Relaxed point defects in Zr2Ni2Si3 (Cmcm)

Each is one defect in a periodic cell, named by the atoms that it adds and removes. Nearby atoms may have rearranged, and its site needn't be the most stable one. Unless it was free, the lattice is the bulk crystal's, which may come from another functional.

One Zr vacancy (Ni16Si24Zr15), relaxed in r2SCAN:
55
Lattice="-7.7264 0 6.4116 -15.4528 0 0 -5.7948 -8.282 0" pbc="T T T"
Ni -15.459 -5.081 0.346
Ni -11.59 -5.087 0.344
Ni -19.309 -4.998 0.328
Ni -7.736 -4.989 0.324
Si -9.655 -1.067 0.401
Si -5.801 -1.072 0.396
Si -1.919 -1.05 0.414
Si -13.541 -1.045 0.416
Zr -17.349 -7.422 1.603
Zr -13.521 -7.417 1.603
Zr -9.7 -7.426 1.603
Si -5.796 -4.666 1.603
Si -17.388 -4.588 1.603
Si -13.519 -4.591 1.603
Si -9.665 -4.603 1.603
Zr -15.454 -2.577 1.603
Zr -11.592 -2.566 1.603
Zr -7.727 -2.566 1.603
Zr -3.868 -2.56 1.603
Si -17.372 -1.05 2.792
Si -9.655 -1.067 2.805
Si -5.801 -1.072 2.81
Si -13.541 -1.045 2.79
Ni -15.459 -5.081 2.86
Ni -11.59 -5.087 2.862
Ni -19.309 -4.998 2.878
Ni -7.736 -4.989 2.882
Si -23.105 -7.157 3.531
Si -19.397 -7.157 3.531
Ni -21.248 -3.215 3.541
Ni -9.656 -3.201 3.544
Ni -17.406 -3.194 3.553
Ni -13.511 -3.18 3.551
Si -15.466 -7.209 3.653
Si -11.58 -7.212 3.656
Zr -25.111 -5.698 4.811
Zr -21.252 -5.675 4.816
Zr -17.385 -5.698 4.806
Zr -13.526 -5.675 4.801
Si -19.314 -3.655 4.832
Si -11.588 -3.655 4.785
Si -23.186 -3.637 4.842
Si -15.459 -3.637 4.776
Zr -19.317 -0.845 4.813
Zr -15.457 -0.82 4.779
Zr -11.591 -0.845 4.805
Zr -7.731 -0.82 4.839
Si -23.192 -7.209 5.964
Si -19.307 -7.212 5.961
Si -27.123 -7.157 6.087
Si -15.379 -7.157 6.087
Ni -21.237 -3.18 6.066
Ni -17.382 -3.201 6.073
Ni -13.522 -3.215 6.076
Ni -9.68 -3.194 6.065

One interstitial H atom (HNi16Si24Zr16), relaxed in r2SCAN with the lattice free:
57
Lattice="7.7256 -0.0004 6.4276 15.4512 -0.0008 0 5.7938 8.2851 0" pbc="T T T"
Ni 5.798 3.211 0.335
Ni 9.663 3.208 0.337
Ni 13.524 3.207 0.339
Ni 17.387 3.209 0.336
Si 7.724 7.202 0.393
Si 11.593 7.193 0.356
Si 15.462 7.2 0.394
Si 19.317 7.241 0.461
Zr 3.864 0.856 1.589
Zr 7.733 0.85 1.591
Zr 11.589 0.856 1.606
Zr 15.459 0.85 1.604
Si 7.73 3.671 1.596
Si 11.593 3.671 1.605
Si 15.456 3.671 1.599
Si 19.318 3.671 1.59
Zr 9.66 5.716 1.586
Zr 13.525 5.716 1.587
Zr 17.386 5.715 1.609
Zr 21.25 5.715 1.608
Si 11.592 7.241 2.734
Si 15.449 7.202 2.802
Si 19.318 7.192 2.839
Si 23.188 7.2 2.801
Ni 5.798 3.208 2.856
Ni 9.662 3.21 2.859
Ni 13.524 3.211 2.86
Ni 17.388 3.208 2.858
Ni 15.458 5.071 3.549
Ni 19.317 5.055 3.548
Ni 23.177 5.07 3.548
Si 5.795 1.082 3.606
Si 9.655 1.08 3.606
Si 13.525 1.084 3.609
Si 17.394 1.076 3.605
Ni 11.591 5.123 3.567
Zr 7.721 2.561 4.811
Zr 11.589 2.565 4.811
Zr 15.467 2.559 4.811
Zr 19.317 2.565 4.811
Si 9.629 4.576 4.811
Si 13.554 4.574 4.811
Si 17.386 4.607 4.811
Si 21.25 4.605 4.811
H 11.59 6.185 4.811
Zr 13.512 7.425 4.811
Zr 17.372 7.434 4.811
Zr 21.265 7.428 4.811
Zr 25.121 7.427 4.811
Si 9.655 1.08 6.017
Si 13.525 1.084 6.014
Si 17.394 1.076 6.017
Si 21.246 1.081 6.017
Ni 11.591 5.123 6.056
Ni 15.458 5.071 6.074
Ni 19.317 5.055 6.075
Ni 23.177 5.07 6.075

One Ni vacancy (Ni15Si24Zr16), relaxed in r2SCAN:
55
Lattice="-7.7264 0 6.4116 -15.4528 0 0 -5.7948 -8.282 0" pbc="T T T"
Ni -19.31 -5.069 0.339
Ni -15.443 -5.052 0.324
Ni -11.6 -5.05 0.324
Ni -7.732 -5.077 0.342
Si -13.519 -1.098 0.376
Si -9.622 -1.084 0.414
Si -1.969 -1.103 0.413
Si -5.8 -1.065 0.47
Zr -21.248 -7.444 1.594
Zr -17.375 -7.435 1.599
Zr -13.52 -7.417 1.615
Zr -9.67 -7.43 1.614
Si -17.373 -4.618 1.597
Si -13.52 -4.604 1.599
Si -9.672 -4.618 1.595
Si -5.796 -4.636 1.632
Zr -15.451 -2.577 1.584
Zr -11.588 -2.577 1.587
Zr -7.698 -2.59 1.684
Zr -3.899 -2.593 1.684
Ni -19.287 -5.115 2.845
Ni -7.756 -5.108 2.847
Si -17.37 -1.088 2.805
Si -13.52 -1.09 2.788
Si -9.675 -1.073 2.811
Ni -15.445 -5.069 2.857
Ni -11.599 -5.084 2.857
Si -5.797 -1.186 2.937
Ni -17.374 -3.206 3.548
Ni -9.672 -3.201 3.547
Si -23.179 -7.214 3.603
Si -19.303 -7.223 3.604
Si -15.462 -7.191 3.612
Si -11.596 -7.221 3.606
Ni -13.522 -3.206 3.552
Zr -21.243 -5.655 4.713
Zr -25.107 -5.704 4.799
Zr -17.394 -5.703 4.812
Zr -13.522 -5.708 4.828
Si -15.448 -3.675 4.811
Si -11.598 -3.675 4.806
Si -23.162 -3.641 4.751
Si -19.332 -3.639 4.752
Zr -15.429 -0.855 4.817
Zr -11.619 -0.86 4.828
Zr -19.275 -0.829 4.826
Zr -7.769 -0.833 4.827
Si -27.035 -7.199 6.012
Si -23.15 -7.188 6.002
Si -19.34 -7.194 6.006
Si -15.469 -7.213 6.019
Ni -21.247 -3.227 6.003
Ni -17.376 -3.216 6.076
Ni -13.524 -3.196 6.083
Ni -9.668 -3.23 6.073
